Relaxed structures from a DFT study of acetic acid adsorbed on fluorinated monoclinic ZrO2(-111), with 18.0 F per nm²

They can include metastable forms and reference structures, such as a clean host or a free molecule. Learned potentials proposed many of the starting structures, and made any amorphous part.

A slab (C2F48H4O50Zr36), relaxed in r2SCAN+rVV10 with the first 48 atoms held:
140
Lattice="11.9703 0 0 -4.9808 11.1149 0 0 0 32" pbc="T T F"
F 9.416 1.998 5.005
F 3.769 5.708 5.004
F -1.879 9.416 5
F 6.556 1.361 5.582
F 0.907 5.067 5.582
F 7.224 8.771 5.582
F 2.499 2.95 5.812
F 8.819 6.657 5.812
F 3.168 10.36 5.813
F -0.054 2.424 5.918
F 6.268 6.127 5.92
F 0.618 9.832 5.919
F 1.662 0.015 6.116
F 7.983 3.722 6.116
F 2.332 7.427 6.116
F 10.669 0.321 6.457
F 5.018 4.027 6.457
F -0.633 7.733 6.457
Zr 9.733 2.516 6.792
Zr 4.082 6.221 6.792
Zr -1.568 9.925 6.79
O 4.276 0.652 6.855
O -1.375 4.358 6.854
O 4.945 8.062 6.856
Zr 6.382 0.217 7.083
Zr 0.731 3.923 7.081
Zr 7.05 7.628 7.082
Zr 3.832 2.529 7.253
Zr -1.818 6.235 7.253
Zr 4.502 9.94 7.253
F 8.421 0.907 7.529
F 2.77 4.612 7.528
F -2.88 8.319 7.529
Zr 0.495 0.382 7.725
Zr 6.815 4.087 7.724
Zr 1.165 7.793 7.724
F 1.828 2.098 7.913
F 8.149 5.802 7.914
F 2.499 9.507 7.915
O 5.924 2.207 7.965
O 0.273 5.912 7.965
O 6.593 9.617 7.966
O -0.662 2.122 8.224
O 5.658 5.827 8.225
O 0.008 9.533 8.225
O 8.57 3.279 8.473
O 2.92 6.984 8.473
O -2.73 10.69 8.473
O 3.852 2.957 9.202
O -1.797 6.674 9.192
O 4.52 10.375 9.216
O 6.671 0.249 9.55
O 1.008 3.945 9.513
O 7.318 7.659 9.518
O 0.221 0.291 9.845
O 6.55 3.99 9.839
O 0.893 7.7 9.839
Zr -0.088 5.722 10.123
Zr 5.546 2.029 10.151
Zr 6.213 9.442 10.166
O 4.247 0.466 10.314
Zr -0.278 2.367 10.331
O -1.408 4.171 10.288
Zr 6.032 6.07 10.313
O 4.919 7.868 10.325
Zr 0.396 9.786 10.345
Zr 8.616 3.546 10.526
O 4.064 5.442 10.528
Zr 2.949 7.235 10.534
Zr -2.692 10.947 10.544
O 9.722 1.74 10.566
O -1.566 9.149 10.572
Zr -2.873 7.59 10.734
Zr 8.457 0.156 10.793
Zr 2.793 3.878 10.763
O 1.791 1.902 11.027
O 8.084 5.62 11.024
O 2.456 9.304 11.043
O 7.328 1.963 11.411
O 1.662 5.654 11.371
O -3.968 9.371 11.368
O 4.51 2.968 11.698
O -1.182 6.619 11.671
O 5.133 10.309 11.751
O -0.226 2.697 12.377
O 6.027 6.268 12.396
O 0.456 10.112 12.406
O 3.3 7.419 12.637
O 2.63 0.067 12.681
O 8.941 3.809 12.653
O 2.396 3.7 12.911
O -3.248 7.388 12.875
F 0.816 7.532 12.948
F 0.16 0.127 12.954
O 3.072 11.072 12.972
Zr 1.494 1.83 13.119
Zr 7.811 5.539 13.127
Zr 2.174 9.211 13.136
F 6.493 3.771 13.247
F -0.113 5.005 13.362
F 6.293 8.64 13.37
F 5.517 1.389 13.46
Zr 7.703 1.966 13.641
Zr -1.179 7.058 13.62
Zr 4.424 3.374 13.727
O 9.766 1.57 13.757
Zr 1.937 5.716 13.769
Zr -3.624 9.386 13.766
Zr 5.231 10.768 13.784
O -1.508 8.961 13.895
O 4.015 5.294 14.025
Zr 4.903 7.085 14.044
Zr -1.405 3.412 14.099
Zr -0.713 10.83 14.136
F 4.02 9.139 14.287
F 3.212 1.839 14.443
F -2.376 5.555 14.431
F 0.296 2.13 14.739
F 6.678 5.992 14.758
F 1.057 9.63 14.772
F 8.508 3.345 14.993
F 2.686 7.223 14.957
F 6.794 10.247 15.032
F -2.744 10.761 15.042
F 0.166 6.669 15.064
F 7.221 1.089 15.257
F 1.768 4.549 15.268
F -3.636 8.166 15.253
F 5.326 3.193 15.411
F 4.613 0.198 15.932
F -1.049 3.881 15.897
F 5.199 7.659 15.894
O 4.565 11.069 15.855
H 4.569 8.867 16.766
C 4.13 10.732 16.969
O 4.153 9.508 17.401
H 7.427 0.609 17.695
H 8.883 1.599 17.681
C 8.502 0.603 17.893
H 8.665 0.315 18.928

A slab (C2F48H4O50Zr36), relaxed in r2SCAN+rVV10 with the first 48 atoms held:
140
Lattice="11.9703 0 0 -4.9808 11.1149 0 0 0 32" pbc="T T F"
F 9.416 1.998 5.005
F 3.769 5.708 5.004
F -1.879 9.416 5
F 6.556 1.361 5.582
F 0.907 5.067 5.582
F 7.224 8.771 5.582
F 2.499 2.95 5.812
F 8.819 6.657 5.812
F 3.168 10.36 5.813
F -0.054 2.424 5.918
F 6.268 6.127 5.92
F 0.618 9.832 5.919
F 1.662 0.015 6.116
F 7.983 3.722 6.116
F 2.332 7.427 6.116
F 10.669 0.321 6.457
F 5.018 4.027 6.457
F -0.633 7.733 6.457
Zr 9.733 2.516 6.792
Zr 4.082 6.221 6.792
Zr -1.568 9.925 6.79
O 4.276 0.652 6.855
O -1.375 4.358 6.854
O 4.945 8.062 6.856
Zr 6.382 0.217 7.083
Zr 0.731 3.923 7.081
Zr 7.05 7.628 7.082
Zr 3.832 2.529 7.253
Zr -1.818 6.235 7.253
Zr 4.502 9.94 7.253
F 8.421 0.907 7.529
F 2.77 4.612 7.528
F -2.88 8.319 7.529
Zr 0.495 0.382 7.725
Zr 6.815 4.087 7.724
Zr 1.165 7.793 7.724
F 1.828 2.098 7.913
F 8.149 5.802 7.914
F 2.499 9.507 7.915
O 5.924 2.207 7.965
O 0.273 5.912 7.965
O 6.593 9.617 7.966
O -0.662 2.122 8.224
O 5.658 5.827 8.225
O 0.008 9.533 8.225
O 8.57 3.279 8.473
O 2.92 6.984 8.473
O -2.73 10.69 8.473
O 3.855 2.97 9.191
O -1.801 6.67 9.216
O 4.521 10.364 9.203
O 6.658 0.24 9.515
O 0.998 3.953 9.516
O 7.341 7.66 9.554
O 0.231 0.283 9.84
O 6.545 3.996 9.842
O 0.89 7.701 9.844
Zr 5.563 2.018 10.124
Zr -0.106 5.736 10.163
Zr 6.211 9.441 10.155
O 4.242 0.465 10.292
Zr -0.288 2.364 10.315
O -1.398 4.163 10.327
O 4.918 7.875 10.318
Zr 0.392 9.777 10.332
Zr 6.049 6.08 10.351
O 9.712 1.737 10.522
Zr 8.601 3.532 10.537
Zr 2.959 7.242 10.543
Zr -2.683 10.954 10.522
O 4.086 5.444 10.575
O -1.582 9.147 10.567
Zr 2.779 3.886 10.732
Zr 8.446 0.174 10.766
Zr -2.847 7.56 10.794
O 1.773 1.912 11.017
O 2.46 9.311 11.026
O 8.108 5.602 11.052
O 7.311 1.949 11.374
O 1.682 5.667 11.364
O -3.974 9.373 11.419
O 4.463 2.912 11.668
O -1.188 6.605 11.748
O 5.185 10.386 11.701
O -0.292 2.54 12.393
O 6.112 6.406 12.413
O 0.444 10.107 12.379
O 8.947 3.712 12.631
O 2.604 0.082 12.656
O 3.301 7.478 12.678
O 2.399 3.684 12.874
F 6.452 3.834 12.944
O 3.065 11.107 12.91
O -3.249 7.369 12.99
F 0.833 7.533 12.958
Zr 1.488 1.831 13.117
Zr 2.163 9.24 13.117
Zr 7.829 5.491 13.152
F 0.171 0.06 13.294
F 5.532 1.304 13.355
F -0.018 4.927 13.364
F 6.188 8.808 13.466
Zr 4.462 3.357 13.619
Zr -3.579 9.383 13.621
Zr 5.084 10.796 13.741
Zr 7.581 2.022 13.756
Zr 2.025 5.681 13.767
Zr -1.091 7.062 13.776
O -1.525 8.98 13.759
O 4.142 5.263 13.896
O 9.647 1.601 14.029
Zr -1.41 3.383 14.067
Zr 4.937 7.132 14.128
Zr -0.728 10.827 14.107
F -2.28 5.427 14.285
F 3.273 1.84 14.419
F 3.879 9.246 14.439
F 0.967 9.538 14.742
F 0.383 2.296 14.754
F 6.722 5.958 14.783
F 8.268 3.571 14.921
F 0.462 6.53 15.037
F 2.894 7.065 15.038
F -2.768 10.74 15
F 5.783 2.969 15.069
F 7.405 0.859 15.26
F 2.022 4.466 15.259
F 7.825 8.584 15.293
F 5.925 10.629 15.451
O -1.845 7.368 15.794
F 4.622 0.19 15.897
F -1.186 3.851 15.907
F 5.274 7.607 15.931
H 8.114 7.751 16.732
C -2.133 7.067 16.965
O 8.65 7.309 17.435
H -1.032 5.393 17.54
H -0.202 6.917 17.79
C -1.169 6.424 17.882
H -1.528 6.433 18.906

A slab (C2F48H4O50Zr36), relaxed in r2SCAN+rVV10 with the first 48 atoms held:
140
Lattice="11.9703 0 0 -4.9808 11.1149 0 0 0 32" pbc="T T F"
F 9.416 1.998 5.005
F 3.769 5.708 5.004
F -1.879 9.416 5
F 6.556 1.361 5.582
F 0.907 5.067 5.582
F 7.224 8.771 5.582
F 2.499 2.95 5.812
F 8.819 6.657 5.812
F 3.168 10.36 5.813
F -0.054 2.424 5.918
F 6.268 6.127 5.92
F 0.618 9.832 5.919
F 1.662 0.015 6.116
F 7.983 3.722 6.116
F 2.332 7.427 6.116
F 10.669 0.321 6.457
F 5.018 4.027 6.457
F -0.633 7.733 6.457
Zr 9.733 2.516 6.792
Zr 4.082 6.221 6.792
Zr -1.568 9.925 6.79
O 4.276 0.652 6.855
O -1.375 4.358 6.854
O 4.945 8.062 6.856
Zr 6.382 0.217 7.083
Zr 0.731 3.923 7.081
Zr 7.05 7.628 7.082
Zr 3.832 2.529 7.253
Zr -1.818 6.235 7.253
Zr 4.502 9.94 7.253
F 8.421 0.907 7.529
F 2.77 4.612 7.528
F -2.88 8.319 7.529
Zr 0.495 0.382 7.725
Zr 6.815 4.087 7.724
Zr 1.165 7.793 7.724
F 1.828 2.098 7.913
F 8.149 5.802 7.914
F 2.499 9.507 7.915
O 5.924 2.207 7.965
O 0.273 5.912 7.965
O 6.593 9.617 7.966
O -0.662 2.122 8.224
O 5.658 5.827 8.225
O 0.008 9.533 8.225
O 8.57 3.279 8.473
O 2.92 6.984 8.473
O -2.73 10.69 8.473
O 3.851 2.954 9.203
O -1.795 6.675 9.191
O 4.518 10.374 9.216
O 1.007 3.945 9.515
O 7.318 7.658 9.517
O 6.672 0.25 9.554
O 0.22 0.291 9.845
O 6.551 3.988 9.84
O 0.895 7.702 9.841
Zr -0.088 5.723 10.124
Zr 5.542 2.031 10.155
Zr 6.214 9.441 10.164
O 4.248 0.466 10.318
Zr -0.278 2.367 10.332
O -1.409 4.17 10.291
Zr 6.032 6.069 10.315
O 4.922 7.868 10.327
Zr 0.398 9.786 10.351
Zr 8.618 3.544 10.522
O 4.062 5.442 10.523
Zr 2.951 7.237 10.537
Zr -2.691 10.947 10.543
O 9.719 1.737 10.567
O -1.564 9.149 10.575
Zr -2.872 7.591 10.732
Zr 8.454 0.15 10.794
Zr 2.795 3.879 10.765
O 1.79 1.901 11.026
O 8.093 5.617 11.018
O 2.458 9.307 11.052
O 7.327 1.963 11.419
O 1.66 5.654 11.374
O -3.968 9.372 11.365
O 4.515 2.976 11.701
O -1.187 6.617 11.668
O 5.132 10.31 11.748
O -0.226 2.697 12.378
O 6.028 6.245 12.393
O 0.461 10.111 12.413
O 3.296 7.417 12.631
O 2.631 0.068 12.678
O 8.924 3.786 12.656
O 2.395 3.698 12.91
O -3.251 7.389 12.874
F 0.802 7.539 12.944
F 0.163 0.123 12.959
O 3.071 11.074 12.99
Zr 1.494 1.83 13.117
Zr 7.808 5.536 13.118
Zr 2.178 9.196 13.152
F 6.491 3.765 13.293
F -0.118 5.009 13.355
F 6.302 8.632 13.364
F 5.519 1.399 13.465
Zr 7.721 1.973 13.621
Zr -1.189 7.062 13.619
Zr 4.415 3.386 13.74
O 9.775 1.571 13.759
Zr 1.931 5.726 13.756
Zr -3.626 9.386 13.767
Zr 5.229 10.767 13.776
O -1.509 8.968 13.896
O 3.997 5.306 14.03
Zr -1.398 3.417 14.106
Zr 4.91 7.088 14.067
Zr -0.714 10.837 14.128
F 4.04 9.132 14.284
F 3.21 1.837 14.439
F -2.378 5.545 14.419
F 0.297 2.129 14.741
F 6.703 6 14.754
F 1.071 9.663 14.783
F 2.617 7.277 14.92
F 8.532 3.331 14.999
F 6.781 10.235 15.037
F -2.756 10.77 15.038
F 0.133 6.673 15.069
F 7.155 1.174 15.293
F 1.755 4.564 15.26
F -3.628 8.171 15.258
F 5.256 3.219 15.451
O 4.474 11.073 15.794
F 4.604 0.197 15.931
F -1.03 3.893 15.898
F 5.136 7.557 15.907
H 7.444 0.344 16.733
C 4.187 10.775 16.966
O 3 11.017 17.436
H 5.309 9.111 17.535
H 6.111 10.645 17.807
C 5.152 10.135 17.885
H 4.783 10.13 18.905

A slab (C2F48H4O50Zr36), relaxed in r2SCAN+rVV10 with the first 48 atoms held:
140
Lattice="11.9703 0 0 -4.9808 11.1149 0 0 0 32" pbc="T T F"
F 9.416 1.998 5.005
F 3.769 5.708 5.004
F -1.879 9.416 5
F 6.556 1.361 5.582
F 0.907 5.067 5.582
F 7.224 8.771 5.582
F 2.499 2.95 5.812
F 8.819 6.657 5.812
F 3.168 10.36 5.813
F -0.054 2.424 5.918
F 6.268 6.127 5.92
F 0.618 9.832 5.919
F 1.662 0.015 6.116
F 7.983 3.722 6.116
F 2.332 7.427 6.116
F 10.669 0.321 6.457
F 5.018 4.027 6.457
F -0.633 7.733 6.457
Zr 9.733 2.516 6.792
Zr 4.082 6.221 6.792
Zr -1.568 9.925 6.79
O 4.276 0.652 6.855
O -1.375 4.358 6.854
O 4.945 8.062 6.856
Zr 6.382 0.217 7.083
Zr 0.731 3.923 7.081
Zr 7.05 7.628 7.082
Zr 3.832 2.529 7.253
Zr -1.818 6.235 7.253
Zr 4.502 9.94 7.253
F 8.421 0.907 7.529
F 2.77 4.612 7.528
F -2.88 8.319 7.529
Zr 0.495 0.382 7.725
Zr 6.815 4.087 7.724
Zr 1.165 7.793 7.724
F 1.828 2.098 7.913
F 8.149 5.802 7.914
F 2.499 9.507 7.915
O 5.924 2.207 7.965
O 0.273 5.912 7.965
O 6.593 9.617 7.966
O -0.662 2.122 8.224
O 5.658 5.827 8.225
O 0.008 9.533 8.225
O 8.57 3.279 8.473
O 2.92 6.984 8.473
O -2.73 10.69 8.473
O 3.851 2.954 9.203
O -1.795 6.675 9.191
O 4.519 10.374 9.216
O 1.007 3.945 9.515
O 7.318 7.658 9.517
O 6.672 0.25 9.554
O 0.221 0.291 9.845
O 6.551 3.988 9.84
O 0.895 7.702 9.841
Zr -0.088 5.723 10.124
Zr 5.542 2.031 10.155
Zr 6.214 9.441 10.163
O 4.249 0.466 10.318
Zr -0.278 2.367 10.331
O -1.408 4.17 10.291
Zr 6.032 6.069 10.315
O 4.922 7.868 10.327
Zr 0.398 9.786 10.351
Zr 8.618 3.544 10.522
O 4.062 5.442 10.523
Zr 2.951 7.237 10.537
Zr -2.691 10.947 10.543
O 9.719 1.737 10.567
O -1.564 9.149 10.575
Zr -2.872 7.591 10.732
Zr 8.454 0.15 10.794
Zr 2.795 3.879 10.765
O 1.79 1.901 11.026
O 8.093 5.617 11.018
O 2.458 9.307 11.052
O 7.327 1.963 11.419
O 1.661 5.654 11.374
O -3.968 9.372 11.364
O 4.516 2.976 11.701
O -1.187 6.617 11.668
O 5.132 10.31 11.748
O -0.226 2.698 12.378
O 6.028 6.246 12.393
O 0.461 10.111 12.413
O 3.297 7.418 12.632
O 2.631 0.068 12.678
O 8.924 3.787 12.656
O 2.396 3.698 12.91
O -3.251 7.39 12.874
F 0.802 7.539 12.944
F 0.163 0.124 12.958
O 3.071 11.074 12.99
Zr 1.494 1.83 13.117
Zr 7.808 5.537 13.118
Zr 2.178 9.196 13.152
F 6.492 3.765 13.294
F -0.118 5.009 13.355
F 6.302 8.632 13.364
F 5.519 1.399 13.466
Zr 7.722 1.974 13.621
Zr -1.188 7.062 13.619
Zr 4.415 3.386 13.741
O 9.776 1.571 13.757
Zr 1.931 5.727 13.756
Zr -3.625 9.387 13.766
Zr 5.229 10.767 13.776
O -1.509 8.968 13.896
O 3.998 5.306 14.029
Zr -1.397 3.417 14.106
Zr 4.91 7.088 14.068
Zr -0.714 10.837 14.128
F 4.04 9.133 14.285
F 3.21 1.837 14.439
F -2.377 5.545 14.419
F 0.297 2.128 14.741
F 6.703 6 14.755
F 1.071 9.662 14.783
F 2.619 7.275 14.922
F 8.533 3.329 15
F 6.783 10.236 15.036
F -2.755 10.77 15.038
F 0.133 6.674 15.069
F 7.156 1.173 15.293
F 1.756 4.564 15.26
F -3.628 8.171 15.258
F 5.256 3.219 15.451
O 4.478 11.077 15.793
F 4.604 0.197 15.931
F -1.028 3.894 15.897
F 5.137 7.56 15.907
H 7.453 0.354 16.738
C 4.195 10.784 16.968
O 3.011 11.03 17.442
H 5.319 9.121 17.539
H 6.124 10.656 17.799
C 5.164 10.147 17.885
H 4.802 10.148 18.908

A slab (F48O48Zr36), relaxed in r2SCAN+rVV10 with the first 48 atoms held:
132
Lattice="11.9703 0 0 -4.9808 11.1149 0 0 0 28" pbc="T T F"
F 9.416 1.998 5.005
F 3.769 5.708 5.004
F -1.879 9.416 5
F 6.556 1.361 5.582
F 0.907 5.067 5.582
F 7.224 8.771 5.582
F 2.499 2.95 5.812
F 8.819 6.657 5.812
F 3.168 10.36 5.813
F -0.054 2.424 5.918
F 6.268 6.127 5.92
F 0.618 9.832 5.919
F 1.662 0.015 6.116
F 7.983 3.722 6.116
F 2.332 7.427 6.116
F 10.669 0.321 6.457
F 5.018 4.027 6.457
F -0.633 7.733 6.457
Zr 9.733 2.516 6.792
Zr 4.082 6.221 6.792
Zr -1.568 9.925 6.79
O 4.276 0.652 6.855
O -1.375 4.358 6.854
O 4.945 8.062 6.856
Zr 6.382 0.217 7.083
Zr 0.731 3.923 7.081
Zr 7.05 7.628 7.082
Zr 3.832 2.529 7.253
Zr -1.818 6.235 7.253
Zr 4.502 9.94 7.253
F 8.421 0.907 7.529
F 2.77 4.612 7.528
F -2.88 8.319 7.529
Zr 0.495 0.382 7.725
Zr 6.815 4.087 7.724
Zr 1.165 7.793 7.724
F 1.828 2.098 7.913
F 8.149 5.802 7.914
F 2.499 9.507 7.915
O 5.924 2.207 7.965
O 0.273 5.912 7.965
O 6.593 9.617 7.966
O -0.662 2.122 8.224
O 5.658 5.827 8.225
O 0.008 9.533 8.225
O 8.57 3.279 8.473
O 2.92 6.984 8.473
O -2.73 10.69 8.473
O 3.851 2.964 9.199
O -1.799 6.67 9.199
O 4.521 10.375 9.199
O 6.656 0.241 9.513
O 1.005 3.946 9.513
O 7.325 7.651 9.513
O 0.224 0.289 9.84
O 6.544 3.994 9.84
O 0.894 7.699 9.839
Zr 5.557 2.02 10.126
Zr -0.093 5.725 10.126
Zr 6.227 9.43 10.126
O 4.253 0.461 10.312
Zr -0.284 2.362 10.337
O -1.398 4.166 10.311
Zr 6.036 6.067 10.337
O 4.922 7.871 10.311
Zr 0.386 9.772 10.338
Zr 8.607 3.54 10.544
Zr 2.956 7.245 10.544
Zr -2.694 10.95 10.544
O 9.721 1.736 10.565
O 4.07 5.441 10.565
O -1.58 9.146 10.565
Zr 8.419 0.178 10.751
Zr 2.768 3.883 10.751
Zr -2.882 7.588 10.75
O 1.779 1.908 11.035
O 8.098 5.613 11.035
O 2.448 9.318 11.036
O 7.32 1.958 11.368
O 1.669 5.663 11.368
O -3.981 9.368 11.367
O 4.477 2.935 11.683
O -1.174 6.64 11.683
O 5.146 10.345 11.683
O -0.255 2.615 12.406
O 6.064 6.319 12.407
O 0.415 10.024 12.407
O 2.669 0.084 12.656
O 8.988 3.789 12.656
O 3.338 7.493 12.656
O 2.4 3.692 12.905
O -3.251 7.398 12.905
O 3.069 11.102 12.906
F 0.181 0.097 12.972
F 6.501 3.802 12.972
F 0.849 7.507 12.971
Zr 1.511 1.816 13.148
Zr 7.831 5.521 13.147
Zr 2.181 9.225 13.148
F 5.553 1.274 13.354
F -0.097 4.98 13.354
F 6.224 8.684 13.354
Zr 4.494 3.365 13.626
Zr -1.157 7.07 13.626
Zr 5.164 10.775 13.626
Zr 7.593 1.971 13.804
Zr 1.943 5.677 13.802
Zr -3.707 9.382 13.803
O 9.7 1.54 14.019
O 4.049 5.245 14.02
O -1.601 8.95 14.019
Zr -1.414 3.383 14.099
Zr 4.906 7.088 14.099
Zr -0.744 10.793 14.1
F 3.302 1.875 14.429
F -2.349 5.58 14.429
F 3.972 9.284 14.429
F 0.345 2.179 14.759
F 6.665 5.885 14.759
F 1.014 9.589 14.76
F 8.392 3.461 14.97
F 2.739 7.169 14.968
F -2.909 10.873 14.97
F 5.836 2.935 15.065
F 0.185 6.641 15.064
F 6.505 10.345 15.065
F 7.426 0.817 15.297
F 1.775 4.523 15.296
F 8.096 8.228 15.297
F 4.56 0.194 15.885
F -1.09 3.9 15.885
F 5.228 7.602 15.886
